Relaxed point defects in Ni2NbTe3 (P21/m)

Each is one defect in a periodic cell, named by the atoms that it adds and removes. Nearby atoms may have rearranged, and its site needn't be the most stable one. Unless it was free, the lattice is the bulk crystal's, which may come from another functional.

One Te vacancy (Nb8Ni16Te23), relaxed in r2SCAN+rVV10:
47
Lattice="7.5434 -7.4536 0.0646 -7.5434 -7.4536 -0.0646 10.8059 0 -9.6397" pbc="T T T"
Ni 7.44 -10.262 -8.807
Ni 7.44 -2.782 -8.807
Ni 7.488 -6.522 -8.68
Ni 14.974 -6.522 -8.734
Te 5.937 -8.385 -8.06
Te 9.928 -6.522 -8.052
Te 5.937 -4.659 -8.06
Te 9.844 -13.976 -7.983
Te 9.874 -10.274 -8.014
Te 13.442 -8.382 -8.038
Te 13.442 -4.662 -8.038
Te 9.874 -2.77 -8.014
Nb 8.221 -12.109 -6.72
Nb 8.327 -8.4 -6.749
Nb 8.327 -4.644 -6.749
Nb 8.221 -0.935 -6.72
Ni 2.177 -10.234 -5.498
Ni 2.124 -6.522 -5.474
Ni 9.633 -6.522 -5.533
Ni 9.72 -10.263 -5.433
Te -0.467 -6.522 -4.867
Te 3.713 -12.119 -4.827
Te 7.105 -10.132 -4.829
Te 3.695 -8.372 -4.806
Te 11.257 -8.378 -4.762
Te 3.695 -4.672 -4.806
Te 7.105 -2.912 -4.829
Ni 1.066 -8.421 -4.195
Ni 8.666 -8.281 -4.181
Ni 8.666 -4.763 -4.181
Ni 1.066 -4.623 -4.195
Nb 2.552 -13.976 -2.957
Nb 2.535 -10.276 -2.905
Nb 2.539 -6.522 -2.883
Nb 2.535 -2.768 -2.905
Te 0.907 -12.146 -1.665
Te -2.67 -10.234 -1.6
Te 0.919 -8.397 -1.628
Te 8.451 -8.351 -1.601
Te 0.919 -4.647 -1.628
Te 4.874 -10.264 -1.535
Te -2.699 -6.522 -1.547
Te 4.88 -6.522 -1.534
Ni -4.222 -8.387 -0.883
Ni 3.321 -12.11 -0.818
Ni 3.339 -8.396 -0.847
Ni 3.339 -4.648 -0.847
